Relaxed point defects in CaBCBeN (P4/mbm)

Each is one defect in a periodic cell, named by the atoms that it adds and removes. Nearby atoms may have rearranged, and its site needn't be the most stable one. Unless it was free, the lattice is the bulk crystal's, which may come from another functional.

One N vacancy (B16Be16C16Ca16N15, charge +3), loosely relaxed in r2SCAN:
79
Lattice="5.4289 5.4289 -7.1424 5.4289 -5.4289 -7.1424 -5.4289 5.4289 -7.1424" pbc="T T T"
Ca 5.411 5.403 -19.603
Be 6.08 3.395 -17.855
N 4.493 3.626 -17.855
Be 3.39 4.733 -17.855
N 3.66 6.359 -17.859
Ca 2.691 2.73 -16.112
Ca 5.409 5.403 -16.108
Ca 2.685 8.132 -16.114
B 3.463 0.747 -14.282
B 8.896 0.753 -14.308
C 1.85 0.863 -14.26
C 7.283 0.87 -14.33
C 4.563 1.853 -14.287
B 6.183 1.967 -14.291
B 4.681 3.468 -14.273
C 6.295 3.578 -14.28
B 3.467 6.181 -14.261
B 0.754 7.395 -14.278
C 0.867 9.007 -14.289
B 0.751 1.965 -14.222
C 3.584 4.57 -14.233
B 1.969 4.686 -14.192
C 1.854 6.299 -14.241
C 0.869 3.58 -14.146
Ca 5.443 -0.023 -12.453
Ca 2.796 2.594 -12.529
Ca 8.111 2.703 -12.454
Ca -0.117 5.516 -12.534
Be 6.089 -2.046 -10.713
N 4.467 -1.841 -10.713
N 1.756 -0.936 -10.711
N 7.208 -0.934 -10.713
Be 3.386 -0.718 -10.714
Be 2.051 0.672 -10.715
Be 7.461 0.683 -10.714
N 3.65 0.868 -10.715
N 6.349 1.78 -10.713
N 1.013 1.867 -10.712
Be -0.669 2.033 -10.714
Be 4.751 1.955 -10.714
Be 0.609 3.342 -10.708
Be 6.098 3.372 -10.712
N 4.417 3.541 -10.713
N -0.868 3.711 -10.713
Be -2.055 4.757 -10.715
Be 3.663 4.791 -10.713
N 3.602 6.286 -10.708
N -1.832 6.355 -10.714
Be 2.094 6.373 -10.711
N 0.848 7.135 -10.715
Be -0.749 7.462 -10.716
Ca 5.445 -0.024 -8.973
Ca 2.737 -2.632 -8.881
Ca 2.795 2.598 -8.897
Ca -0.115 5.515 -8.892
C 0.869 3.58 -7.281
C 1.851 0.863 -7.17
C -0.859 1.861 -7.159
B 0.752 1.965 -7.206
B -0.749 3.468 -7.206
B 4.682 3.47 -7.154
C -1.851 4.567 -7.165
C 3.585 4.571 -7.188
B 1.969 4.686 -7.235
C 4.57 -3.567 -7.123
B 4.68 -1.96 -7.081
C 3.577 -0.862 -7.119
B 1.964 -0.745 -7.137
B 3.464 0.746 -7.14
C 4.563 1.855 -7.14
B -3.464 4.683 -7.143
Ca 0.081 0.024 -5.398
Ca -2.694 2.798 -5.403
Ca 2.692 2.726 -5.315
N 1.768 -0.944 -3.569
Be 1.996 0.674 -3.572
N 0.88 1.76 -3.57
Be -0.702 2.018 -3.569
Ca 0.076 0.023 -1.743

One N vacancy (B16Be16C16Ca16N15, charge +1), relaxed in r2SCAN:
79
Lattice="5.4289 5.4289 -7.1424 5.4289 -5.4289 -7.1424 -5.4289 5.4289 -7.1424" pbc="T T T"
Ca 5.425 5.428 -19.589
Be 6.102 3.397 -17.855
N 4.503 3.642 -17.857
Be 3.409 4.758 -17.856
N 3.684 6.393 -17.857
Ca 2.702 2.716 -16.132
Ca 8.133 2.723 -16.102
Ca 5.426 5.429 -16.122
B 3.457 0.743 -14.284
B 8.889 0.747 -14.286
C 1.842 0.853 -14.28
C 7.275 0.858 -14.291
C 4.558 1.847 -14.285
B 0.744 1.957 -14.277
B 6.178 1.959 -14.279
B 4.672 3.464 -14.29
C 0.857 3.57 -14.261
C 6.286 3.569 -14.284
C 3.573 4.561 -14.276
B 1.956 4.672 -14.261
B 3.46 6.176 -14.282
C 1.846 6.287 -14.28
B 0.749 7.387 -14.291
C 0.857 8.998 -14.285
Ca 2.761 2.643 -12.509
Ca 5.432 5.416 -12.466
Ca -0.07 5.479 -12.509
Ca 2.704 8.151 -12.466
Ca 5.432 -0.011 -12.438
Be 6.096 -2.047 -10.713
N 4.474 -1.833 -10.713
N 1.768 -0.907 -10.711
N 7.218 -0.921 -10.712
Be 3.389 -0.706 -10.713
Be 2.055 0.703 -10.713
Be 7.474 0.696 -10.713
N 3.667 0.887 -10.715
N 6.36 1.792 -10.713
N 1.024 1.901 -10.713
Be 4.752 2.006 -10.714
Be -0.613 2.101 -10.714
Be 6.113 3.389 -10.713
Be 0.778 3.491 -10.713
N 4.47 3.613 -10.714
N -0.816 3.738 -10.715
Be 3.415 4.73 -10.713
Be -2.01 4.77 -10.714
Be 2.022 6.133 -10.713
N 3.588 6.298 -10.714
N -1.824 6.378 -10.715
N 0.897 7.182 -10.713
Be -0.709 7.464 -10.713
Ca 5.432 -0.011 -8.988
Ca -2.715 2.716 -8.981
Ca 5.434 5.416 -8.96
Ca 2.762 2.644 -8.917
Ca -0.07 5.479 -8.918
C 0.857 3.57 -7.165
B 1.956 4.672 -7.166
C 4.559 -3.582 -7.144
B 4.672 -1.968 -7.135
C 3.57 -0.869 -7.136
B 1.956 -0.757 -7.142
B 3.457 0.743 -7.141
C 1.842 0.853 -7.146
C -0.87 1.847 -7.138
C 4.558 1.846 -7.14
B 0.743 1.957 -7.148
B -0.757 3.461 -7.146
B 4.672 3.463 -7.135
C -1.859 4.56 -7.145
C 3.574 4.562 -7.149
B -3.473 4.672 -7.141
Ca 2.713 -2.714 -5.303
Ca 2.701 2.716 -5.294
N 1.808 -0.95 -3.57
Be 2.011 0.672 -3.571
N 0.888 1.763 -3.569
Be -0.711 2 -3.57

One N vacancy (B16Be16C16Ca16N15, charge +2, atomic moments summing to 0.5 μB), loosely relaxed in r2SCAN:
79
Lattice="5.4289 5.4289 -7.1424 5.4289 -5.4289 -7.1424 -5.4289 5.4289 -7.1424" pbc="T T T"
Ca 5.413 5.416 -19.6
Be 6.089 3.399 -17.855
N 4.497 3.636 -17.857
Be 3.398 4.746 -17.855
N 3.67 6.377 -17.857
Ca 2.695 2.727 -16.12
Ca 5.412 5.416 -16.111
Ca 2.701 8.132 -16.113
B 3.459 0.744 -14.284
B 8.892 0.75 -14.302
C 1.846 0.857 -14.27
C 7.278 0.863 -14.315
C 4.56 1.849 -14.284
B 0.747 1.961 -14.253
B 6.18 1.963 -14.286
B 4.675 3.465 -14.281
C 6.289 3.573 -14.283
C 3.578 4.565 -14.251
B 3.463 6.178 -14.266
C 1.849 6.291 -14.256
B 0.751 7.392 -14.283
C 0.86 9.002 -14.287
C 0.862 3.575 -14.211
B 1.961 4.677 -14.227
Ca 2.775 2.624 -12.524
Ca 8.127 2.703 -12.455
Ca -0.089 5.493 -12.526
Ca 5.443 -0.02 -12.447
Be 6.093 -2.046 -10.713
N 4.471 -1.835 -10.713
N 1.763 -0.922 -10.711
N 7.212 -0.928 -10.712
Be 3.388 -0.709 -10.713
Be 2.053 0.686 -10.713
Be 7.467 0.687 -10.713
N 3.658 0.882 -10.715
N 6.357 1.785 -10.713
N 1.015 1.878 -10.713
Be 4.754 1.982 -10.714
Be -0.646 2.064 -10.714
Be 0.677 3.399 -10.713
Be 6.111 3.377 -10.713
N 4.452 3.581 -10.714
N -0.844 3.723 -10.714
Be -2.032 4.765 -10.714
Be 3.55 4.769 -10.713
Be 2.064 6.269 -10.712
N 3.599 6.298 -10.713
N -1.824 6.366 -10.715
N 0.874 7.166 -10.713
Be -0.73 7.467 -10.714
Ca 5.442 -0.019 -8.979
Ca 2.721 -2.666 -8.916
Ca 2.777 2.624 -8.901
Ca -0.092 5.494 -8.9
C 1.845 0.857 -7.157
B 0.747 1.961 -7.173
B -0.754 3.463 -7.172
C 0.862 3.575 -7.216
C -1.855 4.563 -7.155
C 3.578 4.566 -7.173
B 1.961 4.677 -7.2
C 4.565 -3.577 -7.137
B 4.675 -1.966 -7.111
C 3.574 -0.866 -7.127
B 1.96 -0.753 -7.14
B 3.459 0.744 -7.141
C 4.56 1.848 -7.141
C -0.864 1.852 -7.145
B 4.675 3.465 -7.145
B -3.469 4.676 -7.143
Ca 0.046 0.002 -5.364
Ca -2.71 2.764 -5.368
Ca 2.693 2.728 -5.306
N 1.789 -0.947 -3.569
Be 2.007 0.674 -3.571
N 0.887 1.761 -3.57
Be -0.702 2.013 -3.57
Ca 0.045 0.003 -1.778

One C vacancy (B16Be16C15Ca16N16, charge +4), loosely relaxed in r2SCAN:
79
Lattice="5.4289 5.4289 -7.1424 5.4289 -5.4289 -7.1424 -5.4289 5.4289 -7.1424" pbc="T T T"
Ca 5.391 5.36 -19.453
Be 6.098 3.387 -17.856
N 4.49 3.628 -17.833
Be 3.384 4.737 -17.777
N 3.633 6.34 -17.843
Ca 8.068 2.667 -16.256
Ca 2.752 2.68 -16.198
B 3.494 0.742 -14.283
B 8.867 0.714 -14.283
C 1.875 0.94 -14.285
C 7.289 0.87 -14.285
B 0.634 1.606 -14.284
C 4.581 1.849 -14.284
B 6.214 1.959 -14.284
B 4.757 3.438 -14.283
C 6.335 3.571 -14.284
C 3.685 4.55 -14.282
B 2.315 5.013 -14.282
B 3.511 6.225 -14.282
C 1.83 6.379 -14.285
B 0.723 7.453 -14.284
C 0.864 9.048 -14.284
Ca 5.441 0 -12.406
Ca 2.756 2.679 -12.371
Ca -0.039 5.466 -12.368
Ca 8.072 2.665 -12.311
N 1.776 4.498 -10.912
Be 0.674 3.391 -10.763
Be 3.384 4.737 -10.791
Be 2.025 6.1 -10.793
Be 6.102 -2.038 -10.662
N 4.492 -1.797 -10.716
N 1.777 -0.931 -10.706
Be 3.389 -0.688 -10.713
Be 2.029 0.677 -10.704
N 3.639 0.918 -10.709
N 0.925 1.786 -10.702
N 6.35 1.784 -10.682
Be -0.686 2.025 -10.696
Be 4.743 2.027 -10.708
Be 6.098 3.388 -10.711
N -0.937 3.632 -10.711
N 4.49 3.628 -10.735
Be -2.039 4.741 -10.714
N -1.79 6.347 -10.717
N 3.632 6.34 -10.726
N 0.921 7.213 -10.743
Be -0.686 7.455 -10.719
Be 7.454 0.671 -10.632
N 7.205 -0.931 -10.515
Ca 5.392 0.036 -9.059
Ca 5.393 5.36 -9.115
Ca 0.039 0.009 -9.028
Ca 2.707 2.733 -9.021
Ca -2.704 2.75 -9.029
Ca 0.014 5.426 -9.019
C 4.599 -3.526 -7.142
B 4.287 -2.077 -7.141
C 3.639 -0.829 -7.141
B 1.943 -0.719 -7.142
B 3.456 0.793 -7.141
C 1.867 0.867 -7.142
C -0.847 1.874 -7.14
C 4.565 1.878 -7.141
B 0.769 1.972 -7.142
B -0.741 3.484 -7.14
B 4.682 3.493 -7.141
C 0.861 3.584 -7.141
B -3.422 4.645 -7.141
C -1.856 4.582 -7.141
C 3.587 4.584 -7.141
B 1.971 4.678 -7.142
Ca 0.037 0.012 -5.255
Ca -2.703 2.749 -5.255
Ca 2.71 2.73 -5.262
N 1.777 -0.93 -3.578
Be 2.029 0.678 -3.579
N 0.924 1.786 -3.58
Be -0.687 2.025 -3.588

One C vacancy (B16Be16C15Ca16N16, charge +2), loosely relaxed in r2SCAN:
79
Lattice="5.4289 5.4289 -7.1424 5.4289 -5.4289 -7.1424 -5.4289 5.4289 -7.1424" pbc="T T T"
Ca 5.406 5.413 -19.549
Be 6.107 3.396 -17.852
N 3.638 6.345 -17.869
N 4.498 3.632 -17.829
Be 3.395 4.74 -17.815
Ca 2.71 2.711 -16.152
Ca 8.127 2.691 -16.158
B 8.81 0.667 -14.283
B 3.435 0.799 -14.283
C 7.235 0.82 -14.285
C 1.801 0.951 -14.284
B 0.585 1.934 -14.284
C 4.563 1.867 -14.283
B 6.176 1.938 -14.285
B 4.747 3.451 -14.283
C 6.335 3.556 -14.283
C 3.682 4.57 -14.282
B 2.283 4.994 -14.283
B 3.513 6.225 -14.282
C 1.852 6.388 -14.285
B 0.731 7.46 -14.285
C 0.834 9.049 -14.283
Ca 5.413 0.005 -12.423
Ca 2.712 2.708 -12.416
Ca 8.129 2.69 -12.41
Ca -0.008 5.422 -12.412
N 1.782 4.504 -10.833
Be 3.394 4.74 -10.753
Be 2.028 6.111 -10.751
Be 6.108 -2.033 -10.696
N 4.497 -1.795 -10.726
N 1.785 -0.922 -10.709
Be 3.395 -0.685 -10.703
Be 2.033 0.684 -10.716
Be 7.458 0.683 -10.675
N 3.642 0.92 -10.709
N 0.927 1.791 -10.688
N 6.355 1.792 -10.69
Be -0.685 2.026 -10.701
Be 4.746 2.029 -10.713
Be 0.679 3.396 -10.73
Be 6.107 3.396 -10.714
N -0.932 3.634 -10.701
N 4.498 3.632 -10.739
Be -2.034 4.744 -10.723
N -1.787 6.349 -10.718
N 3.637 6.346 -10.7
N 0.926 7.221 -10.736
Be -0.683 7.457 -10.714
N 7.211 -0.925 -10.592
Ca 0.049 -0.001 -9.019
Ca 5.424 -0.008 -9.014
Ca 2.719 2.699 -9.004
Ca -2.719 2.762 -9.023
Ca -0.014 5.434 -9.002
Ca 5.409 5.411 -9.019
C 4.498 -3.649 -7.141
B 4.645 -2.126 -7.141
C 3.661 -0.921 -7.141
B 2.005 -0.781 -7.142
B 3.507 0.711 -7.14
C 1.887 0.827 -7.142
C 4.578 1.842 -7.141
C -0.852 1.87 -7.14
B 0.783 1.941 -7.143
B -0.778 3.493 -7.14
B 4.654 3.463 -7.14
C 0.836 3.552 -7.142
C 3.538 4.528 -7.141
C -1.889 4.609 -7.141
B 1.921 4.641 -7.143
B -3.496 4.726 -7.142
Ca 0.046 0.001 -5.264
Ca 2.722 2.699 -5.28
Ca -2.715 2.76 -5.261
N 1.784 -0.921 -3.573
Be 2.033 0.684 -3.566
N 0.927 1.792 -3.594
Be -0.685 2.026 -3.584

One C vacancy (B16Be16C15Ca16N16, charge +3, atomic moments summing to 0.5 μB), relaxed in r2SCAN:
79
Lattice="5.4289 5.4289 -7.1424 5.4289 -5.4289 -7.1424 -5.4289 5.4289 -7.1424" pbc="T T T"
Ca 5.401 5.376 -19.495
Be 6.103 3.391 -17.85
N 3.636 6.343 -17.856
N 4.494 3.632 -17.834
Be 3.388 4.739 -17.8
Ca 2.74 2.689 -16.175
Ca 8.095 2.685 -16.205
B 8.848 0.699 -14.284
B 3.478 0.758 -14.284
C 1.854 0.928 -14.285
C 7.27 0.854 -14.285
B 0.63 1.705 -14.284
C 4.571 1.859 -14.283
B 6.195 1.952 -14.284
B 4.746 3.448 -14.283
C 6.33 3.568 -14.284
C 3.672 4.557 -14.282
B 2.274 4.988 -14.283
B 3.504 6.219 -14.283
C 1.844 6.385 -14.285
B 0.731 7.461 -14.284
C 0.851 9.051 -14.284
Ca 5.426 0.002 -12.415
Ca 2.74 2.689 -12.392
Ca 8.094 2.685 -12.363
Ca -0.026 5.448 -12.396
N 1.778 4.5 -10.855
Be 3.388 4.739 -10.768
Be 2.028 6.105 -10.766
Be 6.104 -2.036 -10.682
N 4.493 -1.795 -10.718
N 1.78 -0.926 -10.705
Be 3.393 -0.684 -10.706
Be 2.033 0.682 -10.711
Be 7.457 0.676 -10.66
N 3.642 0.921 -10.709
N 0.926 1.787 -10.701
N 6.355 1.788 -10.691
Be -0.686 2.026 -10.704
Be 4.746 2.028 -10.711
Be 0.674 3.392 -10.744
Be 6.103 3.391 -10.717
N -0.936 3.633 -10.709
N 4.494 3.632 -10.734
Be -2.036 4.745 -10.72
N -1.787 6.349 -10.719
N 3.636 6.343 -10.714
N 0.926 7.217 -10.733
Be -0.683 7.457 -10.715
N 7.207 -0.929 -10.569
Ca 5.401 5.377 -9.073
Ca 0.04 0.006 -9.014
Ca 5.403 0.02 -9.03
Ca 2.713 2.713 -9.009
Ca -2.708 2.754 -9.023
Ca -0.004 5.431 -9.01
C 4.563 -3.575 -7.141
B 4.44 -2.073 -7.141
C 3.624 -0.867 -7.141
B 1.958 -0.738 -7.142
B 3.472 0.762 -7.141
C 1.872 0.857 -7.142
C -0.853 1.868 -7.14
C 4.573 1.861 -7.141
B 0.77 1.961 -7.141
B -0.753 3.482 -7.141
B 4.671 3.481 -7.141
C 0.853 3.572 -7.142
C -1.862 4.588 -7.141
C 3.569 4.564 -7.141
B -3.443 4.671 -7.142
B 1.952 4.667 -7.142
Ca 0.041 0.006 -5.269
Ca 2.713 2.713 -5.274
Ca -2.71 2.754 -5.26
N 1.78 -0.925 -3.577
Be 2.033 0.682 -3.573
N 0.926 1.788 -3.58
Be -0.686 2.027 -3.579

One Ca vacancy (B16Be16C16Ca15N16, charge -2), relaxed in r2SCAN:
79
Lattice="5.4289 5.4289 -7.1424 5.4289 -5.4289 -7.1424 -5.4289 5.4289 -7.1424" pbc="T T T"
Be 6.073 3.465 -17.915
Be 3.467 4.782 -17.915
N 4.471 3.598 -17.699
N 3.613 6.379 -17.705
Ca 2.743 2.739 -16.135
C 0.87 8.993 -14.35
B 8.921 0.735 -14.293
B 3.464 0.758 -14.316
C 1.866 0.863 -14.349
C 7.287 0.861 -14.294
B 0.743 1.939 -14.295
C 4.574 1.853 -14.29
B 6.19 1.959 -14.274
B 4.683 3.469 -14.262
C 0.869 3.571 -14.295
B 1.965 4.67 -14.271
B 3.474 6.177 -14.256
C 1.858 6.287 -14.287
B 0.763 7.396 -14.317
C 6.297 3.576 -14.24
C 3.583 4.564 -14.242
Ca 5.433 -0.003 -12.451
Ca 0.004 5.427 -12.451
Ca 2.683 2.682 -12.448
Be 6.141 -2.026 -10.757
N 7.246 -0.921 -10.841
Be 1.969 0.643 -10.772
N 3.619 0.916 -10.843
Be -0.637 1.96 -10.773
Be 4.724 2.022 -10.756
N -0.922 3.606 -10.843
Be -2.022 4.716 -10.755
Be 2.03 6.138 -10.754
N 0.93 7.249 -10.84
N 4.532 -1.778 -10.696
Be 3.401 -0.684 -10.697
Be 7.464 0.68 -10.696
N 6.333 1.774 -10.693
Be 0.683 3.399 -10.693
Be 6.107 3.389 -10.694
N 4.492 3.631 -10.723
N 1.773 4.534 -10.694
Be 3.391 4.749 -10.695
N -1.764 6.32 -10.698
N 3.645 6.36 -10.716
Be -0.675 7.455 -10.694
N 1.823 -0.955 -10.56
N 0.964 1.826 -10.555
Ca 2.692 -2.692 -8.993
Ca 0.003 -0.002 -9.048
Ca 5.431 -0.003 -8.978
Ca -2.682 2.688 -8.994
Ca 2.693 2.686 -8.991
Ca 0.004 5.428 -8.975
C 4.567 -3.569 -7.207
B 4.674 -1.971 -7.175
C 4.567 1.855 -7.151
B 4.694 3.488 -7.152
C -1.851 4.565 -7.151
C 3.57 4.562 -7.206
B 1.972 4.667 -7.174
C 3.579 -0.862 -7.143
B 1.963 -0.752 -7.114
B 3.473 0.755 -7.129
C 1.855 0.861 -7.1
C -0.861 1.851 -7.097
B 0.753 1.955 -7.12
B -0.754 3.467 -7.131
C 0.862 3.571 -7.148
B -3.485 4.689 -7.149
Ca 2.75 -2.75 -5.306
Ca 0.005 -0.001 -5.282
Ca -2.744 2.745 -5.305
Ca 2.752 2.743 -5.306
N 1.792 -0.935 -3.572
Be 2.046 0.676 -3.553
N 0.945 1.794 -3.578
Be -0.67 2.036 -3.552
Ca 0.005 -0.001 -1.769

One Be vacancy (B16Be15C16Ca16N16, charge -2), relaxed in r2SCAN:
79
Lattice="5.4289 5.4289 -7.1424 5.4289 -5.4289 -7.1424 -5.4289 5.4289 -7.1424" pbc="T T T"
Be 6.129 3.369 -17.855
N 4.524 3.642 -17.857
Be 3.432 4.777 -17.856
N 3.689 6.391 -17.857
Ca 2.741 2.717 -16.117
Ca 8.14 2.705 -16.129
B 8.89 0.748 -14.282
B 3.466 0.753 -14.285
C 1.846 0.854 -14.314
C 7.277 0.854 -14.281
C 4.56 1.849 -14.281
B 6.17 1.945 -14.299
B 0.75 1.953 -14.319
B 4.66 3.457 -14.272
C 0.857 3.57 -14.326
C 6.283 3.566 -14.286
C 3.569 4.564 -14.291
B 1.957 4.671 -14.295
B 3.462 6.177 -14.288
C 1.848 6.284 -14.291
B 0.741 7.374 -14.27
C 0.854 8.995 -14.285
Ca 5.431 0.025 -12.454
Ca 0.009 0.034 -12.406
Ca 5.418 5.427 -12.442
Ca 2.71 8.134 -12.441
Ca 2.499 2.757 -12.278
Ca 0.047 5.214 -12.276
Be 6.158 -1.981 -10.714
N 4.565 -1.765 -10.716
N 1.866 -1.027 -10.711
N 7.254 -0.878 -10.713
Be 3.447 -0.711 -10.714
Be 2.057 0.584 -10.713
Be 7.497 0.723 -10.714
N 3.665 0.89 -10.715
N 0.944 1.62 -10.713
N 6.366 1.82 -10.714
Be 4.73 2.033 -10.715
Be -0.54 2.173 -10.714
Be 6.08 3.419 -10.713
N -1.107 3.65 -10.715
N 4.475 3.631 -10.715
N 1.83 4.552 -10.712
Be -2.135 4.768 -10.714
Be 3.405 4.778 -10.714
Be 2.067 6.123 -10.714
N -1.815 6.37 -10.715
N 3.693 6.398 -10.715
N 0.925 7.198 -10.713
Be -0.677 7.44 -10.714
Ca 0.046 5.216 -9.151
Ca 2.5 2.757 -9.148
Ca 0.007 0.035 -9.022
Ca 5.431 0.026 -8.974
Ca -2.68 2.722 -9.024
Ca 5.417 5.428 -8.985
C 4.562 -3.579 -7.17
B 4.669 -1.962 -7.177
C 3.57 -0.866 -7.169
B 4.661 3.457 -7.156
B 1.951 -0.764 -7.142
B 3.466 0.753 -7.144
C 1.846 0.854 -7.115
C 4.56 1.849 -7.145
C -0.866 1.85 -7.113
B 0.751 1.953 -7.108
B -0.76 3.467 -7.11
C 0.856 3.57 -7.104
C -1.859 4.563 -7.116
C 3.569 4.564 -7.134
B -3.478 4.665 -7.143
B 1.957 4.671 -7.133
Ca 2.747 -2.706 -5.263
Ca 2.74 2.717 -5.311
N 1.677 -0.839 -3.568
Be 2.008 0.737 -3.57
N 0.96 1.861 -3.572
Be -0.637 2.073 -3.572

One Be vacancy (B16Be15C16Ca16N16, charge -1, atomic moments summing to 0.7 μB), relaxed in r2SCAN:
79
Lattice="5.4289 5.4289 -7.1424 5.4289 -5.4289 -7.1424 -5.4289 5.4289 -7.1424" pbc="T T T"
Ca 5.413 5.432 -19.607
Be 6.116 3.385 -17.856
N 4.515 3.631 -17.857
Be 3.433 4.764 -17.856
N 3.722 6.374 -17.858
Ca 2.736 2.713 -16.129
Ca 8.136 2.694 -16.122
Ca 5.413 5.432 -16.106
B 3.469 0.746 -14.278
B 8.885 0.749 -14.288
C 1.849 0.852 -14.295
C 7.274 0.852 -14.283
C 4.559 1.848 -14.268
B 6.169 1.946 -14.298
B 0.752 1.951 -14.31
B 4.666 3.456 -14.272
C 0.862 3.566 -14.323
C 6.286 3.566 -14.297
C 3.572 4.562 -14.286
B 1.955 4.673 -14.297
B 3.457 6.178 -14.282
C 1.846 6.281 -14.289
B 0.74 7.375 -14.272
C 0.857 8.995 -14.274
Ca 5.441 0.021 -12.463
Ca 2.61 2.779 -12.372
Ca 5.423 5.431 -12.434
Ca 2.706 8.123 -12.448
Ca 0.04 5.201 -12.282
Be 6.135 -1.977 -10.713
N 4.523 -1.763 -10.714
N 1.807 -0.944 -10.712
N 7.247 -0.881 -10.712
Be 3.421 -0.686 -10.713
Be 2.074 0.652 -10.714
Be 7.507 0.717 -10.714
N 3.654 0.923 -10.716
N 0.91 1.665 -10.713
N 6.382 1.815 -10.714
Be 4.75 2.038 -10.714
Be -0.594 2.191 -10.714
Be 6.093 3.421 -10.714
N 4.493 3.626 -10.715
N -1.115 3.655 -10.714
N 1.837 4.491 -10.711
Be -2.143 4.775 -10.714
Be 3.413 4.754 -10.714
Be 2.057 6.097 -10.714
N -1.815 6.372 -10.716
N 3.674 6.38 -10.715
N 0.938 7.207 -10.714
Be -0.673 7.435 -10.715
Ca 2.611 2.779 -9.056
Ca 0.039 5.203 -9.144
Ca 5.44 0.022 -8.964
Ca -2.695 2.727 -9.009
Ca 5.423 5.431 -8.993
C 4.563 -3.583 -7.163
B 4.674 -1.968 -7.175
C 3.575 -0.871 -7.169
B 1.959 -0.766 -7.152
B 3.469 0.746 -7.15
C 4.559 1.848 -7.158
B 4.666 3.456 -7.156
C 1.849 0.852 -7.134
C -0.866 1.846 -7.12
B 0.753 1.951 -7.117
B -0.755 3.461 -7.11
C 0.861 3.566 -7.106
C -1.854 4.558 -7.114
C 3.571 4.562 -7.14
B -3.47 4.663 -7.133
B 1.955 4.673 -7.13
Ca 2.732 -2.702 -5.277
Ca 2.733 2.713 -5.298
N 1.677 -0.833 -3.57
Be 2.004 0.743 -3.572
N 0.942 1.863 -3.571
Be -0.657 2.065 -3.572

One B vacancy (B15Be16C16Ca16N16, charge -1, atomic moments summing to 1.2 μB), loosely relaxed in r2SCAN:
79
Lattice="5.4289 5.4289 -7.1424 5.4289 -5.4289 -7.1424 -5.4289 5.4289 -7.1424" pbc="T T T"
Ca 5.395 5.431 -19.591
Be 6.118 3.409 -17.852
N 4.508 3.639 -17.875
N 3.643 6.35 -17.855
Be 3.403 4.744 -17.842
Ca 8.142 2.682 -16.115
Ca 2.658 2.82 -16.025
B 8.838 0.696 -14.284
B 3.447 0.764 -14.286
C 7.225 0.81 -14.287
C 1.834 0.871 -14.285
B 0.686 1.942 -14.286
C 4.556 1.854 -14.286
B 6.171 1.925 -14.286
C 0.78 3.501 -14.291
B 4.741 3.46 -14.285
C 6.349 3.538 -14.286
C 3.819 4.639 -14.285
B 3.419 6.138 -14.284
C 1.922 6.536 -14.286
B 0.747 7.46 -14.286
C 0.816 9.065 -14.285
Ca 8.144 2.68 -12.457
Ca 2.661 2.82 -12.546
Ca 0.098 5.372 -12.548
Ca 5.401 -0.004 -12.421
Be 2.042 0.7 -10.764
N 1.791 4.514 -10.769
Be -2.019 4.752 -10.769
Be 6.113 -2.024 -10.691
N 4.505 -1.795 -10.705
N 1.794 -0.911 -10.726
N 7.22 -0.915 -10.661
Be 3.41 -0.676 -10.662
Be 7.46 0.692 -10.707
N 3.646 0.924 -10.704
N 0.928 1.8 -10.725
N 6.364 1.804 -10.748
Be -0.681 2.03 -10.721
Be 4.748 2.027 -10.716
Be 0.684 3.404 -10.738
Be 6.118 3.409 -10.718
N -0.924 3.633 -10.727
N 4.507 3.64 -10.696
Be 3.403 4.744 -10.732
Be 2.031 6.121 -10.723
N -1.782 6.352 -10.734
N 3.643 6.35 -10.716
N 0.935 7.233 -10.68
Be -0.681 7.456 -10.715
Ca 0.055 0.018 -9.016
Ca 2.709 2.687 -9.015
Ca -2.702 2.768 -9.024
Ca -0.026 5.423 -9.008
Ca 5.402 5.431 -8.981
Ca 5.529 -0.056 -8.88
C 4.483 -3.662 -7.141
B 4.646 -2.026 -7.143
C 3.58 -0.885 -7.143
B 1.987 -0.777 -7.145
B 3.473 0.732 -7.143
C 1.853 0.847 -7.144
C -0.879 1.837 -7.143
C 4.564 1.846 -7.144
B 0.745 1.936 -7.144
B -0.788 3.449 -7.142
C 0.83 3.542 -7.144
B 4.639 3.463 -7.142
C 3.522 4.516 -7.143
C -1.872 4.565 -7.142
B 1.915 4.631 -7.144
B -3.491 4.706 -7.144
Ca 0.051 0.018 -5.271
Ca 2.713 2.687 -5.272
Ca -2.7 2.764 -5.264
N 1.794 -0.91 -3.558
N 0.928 1.801 -3.563
Be -0.681 2.03 -3.568
Be 2.042 0.7 -3.523
